Relaxed point defects in RhLiZn2 (Fm-3m)

Each is one defect in a periodic cell, named by the atoms that it adds and removes. Nearby atoms may have rearranged, and its site needn't be the most stable one. Unless it was free, the lattice is the bulk crystal's, which may come from another functional.

One Li vacancy (Li15Rh16Zn32), relaxed in r2SCAN:
63
Lattice="-5.9586 5.9586 -5.9586 5.9586 5.9586 -5.9586 5.9586 -5.9586 -5.9586" pbc="T T T"
Zn 4.485 4.485 -16.374
Zn 7.432 1.502 -13.391
Zn 4.485 4.485 -13.419
Zn 7.432 4.457 -13.391
Zn 1.502 7.432 -13.391
Zn 4.457 7.432 -13.391
Rh 2.979 2.979 -11.986
Li 2.979 0.03 -11.887
Li 0.03 2.979 -11.887
Li 5.928 2.979 -11.887
Li 2.979 5.928 -11.887
Zn 7.432 -1.473 -10.416
Zn 7.46 1.473 -10.444
Zn 10.416 1.473 -10.444
Zn 1.567 1.567 -10.351
Zn 4.392 1.567 -10.351
Zn 1.567 4.392 -10.351
Zn 4.392 4.392 -10.351
Zn -1.473 7.432 -10.416
Zn 1.473 7.46 -10.444
Zn 1.473 10.416 -10.444
Rh 2.979 -0.069 -8.938
Li 0.03 0.03 -8.938
Li 5.928 0.03 -8.938
Rh 8.938 0 -8.938
Rh -0.069 2.979 -8.938
Rh 6.028 2.979 -8.938
Li 0.03 5.928 -8.938
Li 5.928 5.928 -8.938
Rh 2.979 6.028 -8.938
Rh 0 8.938 -8.938
Zn 7.432 -1.473 -7.46
Zn 1.567 1.567 -7.525
Zn 4.392 1.567 -7.525
Zn 1.567 4.392 -7.525
Zn 4.392 4.392 -7.525
Zn -1.473 7.432 -7.46
Zn 4.485 -4.457 -7.432
Zn 4.485 -1.502 -7.432
Zn -4.457 4.485 -7.432
Zn -1.502 4.485 -7.432
Rh 2.979 -2.979 -5.959
Rh 0 0 -5.959
Li 2.979 0.03 -5.989
Rh 5.959 0 -5.959
Rh -2.979 2.979 -5.959
Li 0.03 2.979 -5.989
Li 5.928 2.979 -5.989
Li 2.979 5.928 -5.989
Rh 0 5.959 -5.959
Rh 2.979 2.979 -5.889
Zn 1.502 -1.473 -4.485
Zn 4.457 -1.473 -4.485
Zn -1.473 1.502 -4.485
Zn 1.473 1.473 -4.457
Zn -1.473 4.457 -4.485
Li 2.979 -2.979 -2.979
Rh 2.979 0 -2.979
Li -2.979 2.979 -2.979
Rh 0 2.979 -2.979
Li 2.979 2.979 -2.979
Zn 1.473 1.473 -1.502
Rh 0 0 0

One Rh vacancy (Li16Rh15Zn32), relaxed in r2SCAN:
63
Lattice="-5.9586 5.9586 -5.9586 5.9586 5.9586 -5.9586 5.9586 -5.9586 -5.9586" pbc="T T T"
Zn 4.46 4.46 -13.393
Rh 2.955 2.955 -11.917
Li 5.959 2.979 -11.917
Li 2.979 5.959 -11.917
Zn 1.481 1.481 -10.436
Zn 4.482 1.499 -10.419
Zn 7.435 1.499 -10.419
Zn 1.499 4.482 -10.419
Zn 4.46 4.46 -10.441
Zn 1.499 7.435 -10.419
Rh 2.955 0 -8.962
Rh 8.962 0 -8.962
Rh 0 2.955 -8.962
Rh 0 8.962 -8.962
Li 0 0 -8.872
Li 5.959 0 -8.938
Li 2.979 2.979 -8.938
Rh 5.959 3.003 -8.914
Li 0 5.959 -8.938
Rh 3.003 5.959 -8.914
Zn 4.46 -1.476 -7.457
Zn 7.457 -1.476 -7.457
Zn 4.46 1.476 -7.457
Zn 7.457 1.476 -7.457
Zn -1.476 4.46 -7.457
Zn 1.476 4.46 -7.457
Zn -1.476 7.457 -7.457
Zn 1.476 7.457 -7.457
Zn 1.499 -1.499 -7.435
Zn -1.499 1.499 -7.435
Zn 1.499 1.499 -7.435
Zn 4.478 4.478 -7.44
Rh 3.003 -3.003 -5.959
Li 5.959 -2.914 -5.959
Rh 0 0 -5.959
Li 2.979 0 -5.959
Rh 5.959 0 -5.959
Li 5.959 2.914 -5.959
Rh -3.003 3.003 -5.959
Li 0 2.979 -5.959
Rh 3.003 3.003 -5.959
Li -2.914 5.959 -5.959
Rh 0 5.959 -5.959
Li 2.914 5.959 -5.959
Zn 4.478 -4.478 -4.478
Zn 1.499 -1.499 -4.482
Zn 4.46 -1.476 -4.46
Zn -1.499 1.499 -4.482
Zn 1.499 1.499 -4.482
Zn 4.46 1.476 -4.46
Zn -4.478 4.478 -4.478
Zn -1.476 4.46 -4.46
Zn 1.476 4.46 -4.46
Zn 4.478 4.478 -4.478
Li 2.979 -2.979 -2.979
Li 0 0 -3.045
Rh 2.955 0 -2.955
Li -2.979 2.979 -2.979
Rh 0 2.955 -2.955
Li 2.979 2.979 -2.979
Zn 1.481 -1.481 -1.481
Zn -1.481 1.481 -1.481
Zn 1.481 1.481 -1.481

One Zn vacancy (Li16Rh16Zn31), relaxed in r2SCAN:
63
Lattice="-5.9586 5.9586 -5.9586 5.9586 5.9586 -5.9586 5.9586 -5.9586 -5.9586" pbc="T T T"
Zn 4.481 4.481 -16.369
Li 2.986 2.986 -14.897
Zn 4.485 4.485 -13.422
Zn 7.431 4.481 -13.419
Zn 4.481 7.431 -13.419
Rh 2.996 2.996 -11.934
Li 5.959 2.986 -11.924
Rh 8.93 2.981 -11.919
Li 2.986 5.959 -11.924
Rh 5.957 5.957 -11.909
Rh 2.981 8.93 -11.919
Li 2.852 0.127 -11.79
Li 0.127 2.852 -11.79
Zn 4.493 1.49 -10.428
Zn 7.448 1.49 -10.428
Zn 10.403 1.49 -10.428
Zn 1.49 4.493 -10.428
Zn 4.457 4.457 -10.411
Zn 1.49 7.448 -10.428
Zn 1.49 10.403 -10.428
Li 0.127 0.127 -9.065
Li 2.852 2.852 -9.065
Li 2.986 -2.98 -8.931
Rh 2.996 -0.017 -8.921
Li 5.959 -0.007 -8.931
Rh 8.93 -0.002 -8.936
Li -2.98 2.986 -8.931
Rh -0.017 2.996 -8.921
Rh 5.966 2.981 -8.936
Li -0.007 5.959 -8.931
Rh 2.981 5.966 -8.936
Li 5.952 5.952 -8.938
Rh -0.002 8.93 -8.936
Zn 4.457 1.506 -7.46
Zn 1.506 4.457 -7.46
Zn 4.453 4.453 -7.464
Zn 4.481 -4.452 -7.436
Zn 4.485 -1.505 -7.433
Zn 7.431 -1.501 -7.436
Zn 1.49 1.49 -7.424
Zn 7.448 1.49 -7.448
Zn -4.452 4.481 -7.436
Zn -1.505 4.485 -7.433
Zn -1.501 7.431 -7.436
Zn 1.49 7.448 -7.448
Li 2.986 -0.007 -5.958
Rh 5.957 0.008 -5.961
Li -0.007 2.986 -5.958
Rh 2.981 2.981 -5.951
Li 5.952 2.979 -5.965
Rh 5.941 5.941 -5.976
Rh 0.008 5.957 -5.961
Li 2.979 5.952 -5.965
Zn 1.49 -1.49 -4.469
Zn 4.481 -1.501 -4.486
Zn -1.49 1.49 -4.469
Zn 1.49 1.49 -4.469
Zn 4.469 1.49 -4.469
Zn -1.501 4.481 -4.486
Zn 1.49 4.469 -4.469
Rh 2.981 -0.002 -2.987
Rh -0.002 2.981 -2.987
Zn 1.49 1.49 -1.514
